Relaxed structures from a DFT study of AlCl3 adsorbed on bare amorphous Al2O3

They can include metastable forms and reference structures, such as a clean host or a free molecule. Learned potentials proposed many of the starting structures, and made any amorphous part.

A slab (Al37Cl3H6O57), relaxed in r2SCAN+rVV10 with the first 52 atoms held:
103
Lattice="10.3634 0 0 -0.0736 10.699 0 0 0 31" pbc="T T F"
H 0.559 4.656 5
H 9.607 0.713 5.199
H 5.632 10.403 5.731
O 0.467 5.129 5.829
O 9.748 10.666 5.761
H 9.216 6.821 6.071
O 5.081 10.394 6.52
H 5.85 3.325 6.611
H 1.074 0.032 6.696
O 8.667 6.339 6.703
O 9.895 2.857 6.856
O 7.309 9.059 6.923
O 7.394 1.112 7.008
O 5.21 2.731 7.013
O 2.407 3.369 7.13
Al 9.449 4.684 7.081
Al 1.776 5.05 7.104
O 2.843 6.349 7.106
Al 8.641 10.293 7.097
O 1.708 0.529 7.281
Al 1.059 2.227 7.485
Al 5.694 1.061 7.626
O 7.882 4.029 7.639
O 9.609 8.793 7.656
Al 8.473 2.212 7.85
Al 5.698 9.097 7.78
Al 8.071 7.673 7.858
O 3.776 9.044 8.201
Al 3.864 3.176 8.336
O 0.419 4.942 8.326
O 9.387 0.712 8.424
Al 3.141 7.388 8.432
O 4.031 1.361 8.509
O 6.329 7.542 8.528
Al 2.936 10.63 8.5
O 5.972 10.427 8.972
Al 6.879 4.149 9.114
O 0.801 2.328 9.245
O 5.134 4.168 9.174
Al 10.305 8.272 9.16
O 1.593 7.613 9.329
O 9.011 7.104 9.36
O 7.605 2.534 9.503
O 2.728 4.054 9.619
Al 0.226 0.58 9.739
O 4.096 6.629 9.674
Al 0.954 4.024 9.782
O 1.936 10.629 9.955
O 7.274 5.504 10.122
Al 5.875 6.843 10.183
O 9.971 9.604 10.252
Al 4.009 4.947 10.604
Al 5.872 10.142 10.684
Al 8.931 6.032 10.778
O 10.133 4.601 10.938
Al 8.087 1.898 11.039
Al 1.82 7.173 11.054
O 9.782 1.4 11.188
O 6.259 8.415 11.167
O 7.28 0.366 11.438
O 0.063 7.297 11.492
O 2.431 5.623 11.627
O 5.205 5.959 11.643
O 4.379 10.547 11.582
O 4.503 3.486 11.729
Al 2.477 10.378 11.701
O 2.515 8.511 11.947
Al 10.077 8.987 11.917
O 2.237 1.464 12.324
O 7.517 2.832 12.387
O 8.558 5.635 12.55
O 0.753 10.249 12.553
Al 0.426 1.294 12.66
Al 9.986 4.562 12.72
Al 5.898 3.227 12.847
Al 6.87 8.411 12.843
O 8.534 9.035 12.784
Al 3.43 2.617 12.863
Al 7.867 10.684 13.068
O 0.043 2.955 13.316
Al 4.838 0.05 13.366
Al 2.382 5.371 13.4
Al 5.101 6.083 13.357
O 4.94 1.805 13.545
O 6.34 9.961 13.625
O 0.666 5.543 13.76
O 6.507 7.066 13.826
Al 2.654 8.364 13.769
O 9.098 0.923 13.914
O 2.921 3.862 13.9
O 6.023 4.658 13.9
O 3.51 6.705 13.9
O 3.474 9.852 14.019
Al 7.621 5.586 14.062
O 1.117 8.103 14.513
Al 9.223 2.533 14.572
O 8.43 4.067 14.838
Al 0.136 6.794 14.902
O 8.809 6.409 15.249
Al 9.012 4.913 16.338
Cl 9.994 2.515 16.612
Cl 0.712 5.735 16.852
Cl 7.678 4.936 17.942

A slab (Al37Cl3H6O57), relaxed in r2SCAN+rVV10 with the first 52 atoms held:
103
Lattice="10.3634 0 0 -0.0736 10.699 0 0 0 31" pbc="T T F"
H 0.559 4.656 5
H 9.607 0.713 5.199
H 5.632 10.403 5.731
O 0.467 5.129 5.829
O 9.748 10.666 5.761
H 9.216 6.821 6.071
O 5.081 10.394 6.52
H 5.85 3.325 6.611
H 1.074 0.032 6.696
O 8.667 6.339 6.703
O 9.895 2.857 6.856
O 7.309 9.059 6.923
O 7.394 1.112 7.008
O 5.21 2.731 7.013
O 2.407 3.369 7.13
Al 9.449 4.684 7.081
Al 1.776 5.05 7.104
O 2.843 6.349 7.106
Al 8.641 10.293 7.097
O 1.708 0.529 7.281
Al 1.059 2.227 7.485
Al 5.694 1.061 7.626
O 7.882 4.029 7.639
O 9.609 8.793 7.656
Al 8.473 2.212 7.85
Al 5.698 9.097 7.78
Al 8.071 7.673 7.858
O 3.776 9.044 8.201
Al 3.864 3.176 8.336
O 0.419 4.942 8.326
O 9.387 0.712 8.424
Al 3.141 7.388 8.432
O 4.031 1.361 8.509
O 6.329 7.542 8.528
Al 2.936 10.63 8.5
O 5.972 10.427 8.972
Al 6.879 4.149 9.114
O 0.801 2.328 9.245
O 5.134 4.168 9.174
Al 10.305 8.272 9.16
O 1.593 7.613 9.329
O 9.011 7.104 9.36
O 7.605 2.534 9.503
O 2.728 4.054 9.619
Al 0.226 0.58 9.739
O 4.096 6.629 9.674
Al 0.954 4.024 9.782
O 1.936 10.629 9.955
O 7.274 5.504 10.122
Al 5.875 6.843 10.183
O 9.971 9.604 10.252
Al 4.009 4.947 10.604
Al 5.891 10.112 10.678
Al 8.95 6.04 10.777
Al 8.102 1.829 10.997
O 10.147 4.622 11.003
Al 1.835 7.177 11.049
O 6.291 8.392 11.146
O 9.783 1.372 11.177
O 7.256 0.367 11.477
O 0.109 7.339 11.497
O 4.403 10.543 11.542
O 2.449 5.627 11.626
O 5.202 5.954 11.648
O 4.571 3.471 11.684
Al 2.528 10.36 11.694
O 2.555 8.516 11.919
Al 10.098 9.016 11.932
O 2.337 1.492 12.223
O 7.591 2.803 12.415
Al 0.586 1.37 12.534
O 8.533 5.846 12.506
O 0.77 10.312 12.548
Al 3.496 2.626 12.824
Al 5.92 3.248 12.824
Al 6.903 8.336 12.82
O 8.543 9.044 12.783
Al 9.899 4.648 12.884
Al 7.8 10.621 13.139
O 0.008 2.894 13.19
Al 4.854 0.042 13.323
Al 2.391 5.382 13.392
Al 5.103 6.052 13.368
O 5.004 1.803 13.503
O 6.279 9.855 13.592
Al 2.695 8.378 13.738
Al 8.742 2.641 13.878
O 2.991 3.877 13.851
O 6.08 4.641 13.881
O 0.713 5.562 13.854
O 3.521 6.71 13.899
O 6.446 7.069 13.864
O 3.415 9.931 13.93
O 8.715 0.971 14.149
Al 7.662 5.674 14.088
O 8.71 4.261 14.415
O 1.16 8.155 14.461
Al 0.161 6.877 14.889
O 8.767 6.868 15.032
Al 8.427 7.019 16.756
Cl 7.011 5.497 17.128
Cl 0.252 6.484 17.155
Cl 8.037 8.932 17.491

A slab (Al37Cl3H6O57), relaxed in r2SCAN+rVV10 with the first 52 atoms held:
103
Lattice="10.3634 0 0 -0.0736 10.699 0 0 0 31" pbc="T T F"
H 0.559 4.656 5
H 9.607 0.713 5.199
H 5.632 10.403 5.731
O 0.467 5.129 5.829
O 9.748 10.666 5.761
H 9.216 6.821 6.071
O 5.081 10.394 6.52
H 5.85 3.325 6.611
H 1.074 0.032 6.696
O 8.667 6.339 6.703
O 9.895 2.857 6.856
O 7.309 9.059 6.923
O 7.394 1.112 7.008
O 5.21 2.731 7.013
O 2.407 3.369 7.13
Al 9.449 4.684 7.081
Al 1.776 5.05 7.104
O 2.843 6.349 7.106
Al 8.641 10.293 7.097
O 1.708 0.529 7.281
Al 1.059 2.227 7.485
Al 5.694 1.061 7.626
O 7.882 4.029 7.639
O 9.609 8.793 7.656
Al 8.473 2.212 7.85
Al 5.698 9.097 7.78
Al 8.071 7.673 7.858
O 3.776 9.044 8.201
Al 3.864 3.176 8.336
O 0.419 4.942 8.326
O 9.387 0.712 8.424
Al 3.141 7.388 8.432
O 4.031 1.361 8.509
O 6.329 7.542 8.528
Al 2.936 10.63 8.5
O 5.972 10.427 8.972
Al 6.879 4.149 9.114
O 0.801 2.328 9.245
O 5.134 4.168 9.174
Al 10.305 8.272 9.16
O 1.593 7.613 9.329
O 9.011 7.104 9.36
O 7.605 2.534 9.503
O 2.728 4.054 9.619
Al 0.226 0.58 9.739
O 4.096 6.629 9.674
Al 0.954 4.024 9.782
O 1.936 10.629 9.955
O 7.274 5.504 10.122
Al 5.875 6.843 10.183
O 9.971 9.604 10.252
Al 4.009 4.947 10.604
Al 5.878 10.118 10.686
Al 8.904 6.046 10.754
Al 8.136 1.875 11.013
O 10.061 4.528 10.986
Al 1.837 7.164 11.034
O 6.265 8.39 11.171
O 9.868 1.434 11.286
O 7.306 0.345 11.389
O 0.099 7.278 11.457
O 2.437 5.592 11.562
O 5.22 5.934 11.641
O 4.374 10.518 11.589
Al 2.478 10.308 11.701
O 4.44 3.537 11.795
Al 10.06 8.936 11.906
O 2.564 8.449 11.963
O 7.428 2.911 12.163
O 2.232 1.377 12.348
O 8.434 5.888 12.475
O 0.774 10.121 12.617
Al 9.649 4.617 12.75
Al 3.461 2.498 12.792
Al 5.914 3.238 12.836
O 8.532 9.01 12.76
Al 0.423 1.132 12.864
Al 6.9 8.326 12.852
Al 7.83 10.632 13.011
Al 2.36 5.356 13.291
Al 5.168 6.038 13.361
Al 4.759 10.679 13.385
O 4.951 1.766 13.506
O 0.65 5.322 13.616
O 6.334 9.908 13.59
O 9.021 0.978 13.743
Al 2.685 8.251 13.797
O 2.817 3.753 13.901
O 3.544 6.561 13.867
O 6.47 7.061 13.905
O 6.073 4.618 13.951
O 3.489 9.753 14.045
O 8.742 3.976 14.127
Al 7.698 5.61 14.15
O 0.535 2.384 14.246
O 1.233 7.755 14.576
Al 9.165 2.419 14.763
Al 0.139 6.494 14.911
Al 1.792 3.14 15.218
O 8.839 6.444 15.173
Cl 2.815 1.784 16.427
Cl 1.16 4.89 16.455
Cl 8.645 2.114 16.761

A slab (Al36H6O57), relaxed in r2SCAN+rVV10 with the first 52 atoms held:
99
Lattice="10.3634 0 0 -0.0736 10.699 0 0 0 27" pbc="T T F"
H 0.559 4.656 5
H 9.607 0.713 5.199
H 5.632 10.403 5.731
O 0.467 5.129 5.829
O 9.748 10.666 5.761
H 9.216 6.821 6.071
O 5.081 10.394 6.52
H 5.85 3.325 6.611
H 1.074 0.032 6.696
O 8.667 6.339 6.703
O 9.895 2.857 6.856
O 7.309 9.059 6.923
O 7.394 1.112 7.008
O 5.21 2.731 7.013
O 2.407 3.369 7.13
Al 9.449 4.684 7.081
Al 1.776 5.05 7.104
O 2.843 6.349 7.106
Al 8.641 10.293 7.097
O 1.708 0.529 7.281
Al 1.059 2.227 7.485
Al 5.694 1.061 7.626
O 7.882 4.029 7.639
O 9.609 8.793 7.656
Al 8.473 2.212 7.85
Al 5.698 9.097 7.78
Al 8.071 7.673 7.858
O 3.776 9.044 8.201
Al 3.864 3.176 8.336
O 0.419 4.942 8.326
O 9.387 0.712 8.424
Al 3.141 7.388 8.432
O 4.031 1.361 8.509
O 6.329 7.542 8.528
Al 2.936 10.63 8.5
O 5.972 10.427 8.972
Al 6.879 4.149 9.114
O 0.801 2.328 9.245
O 5.134 4.168 9.174
Al 10.305 8.272 9.16
O 1.593 7.613 9.329
O 9.011 7.104 9.36
O 7.605 2.534 9.503
O 2.728 4.054 9.619
Al 0.226 0.58 9.739
O 4.096 6.629 9.674
Al 0.954 4.024 9.782
O 1.936 10.629 9.955
O 7.274 5.504 10.122
Al 5.875 6.843 10.183
O 9.971 9.604 10.252
Al 4.009 4.947 10.604
Al 5.894 10.107 10.68
Al 8.937 6.029 10.775
Al 8.099 1.826 10.995
O 10.137 4.615 10.996
Al 1.844 7.183 11.055
O 6.299 8.391 11.146
O 9.783 1.366 11.178
O 7.265 0.357 11.47
O 0.122 7.357 11.529
O 4.406 10.54 11.549
O 2.456 5.629 11.62
O 5.207 5.95 11.646
O 4.574 3.482 11.703
Al 2.534 10.358 11.693
O 2.561 8.517 11.936
Al 10.094 9.038 11.918
O 2.348 1.486 12.221
O 7.583 2.788 12.415
Al 0.598 1.371 12.527
O 8.529 5.848 12.502
O 0.776 10.312 12.552
Al 3.498 2.629 12.832
Al 6.908 8.333 12.827
O 8.553 9.044 12.787
Al 5.925 3.266 12.851
Al 9.874 4.626 12.882
Al 7.8 10.621 13.136
O 0.006 2.879 13.189
Al 4.855 0.043 13.332
Al 2.384 5.382 13.391
Al 5.117 6.053 13.369
O 5.003 1.806 13.517
O 6.282 9.859 13.588
O 0.696 5.586 13.795
Al 2.704 8.37 13.758
Al 8.736 2.62 13.875
O 2.953 3.866 13.856
O 6.083 4.652 13.922
O 3.524 6.702 13.899
O 6.438 7.079 13.865
O 3.43 9.921 13.957
O 8.706 0.956 14.167
Al 7.713 5.729 14.15
O 8.692 4.233 14.4
O 1.177 8.153 14.521
Al -0.022 6.986 14.594
O 8.763 6.802 15.094
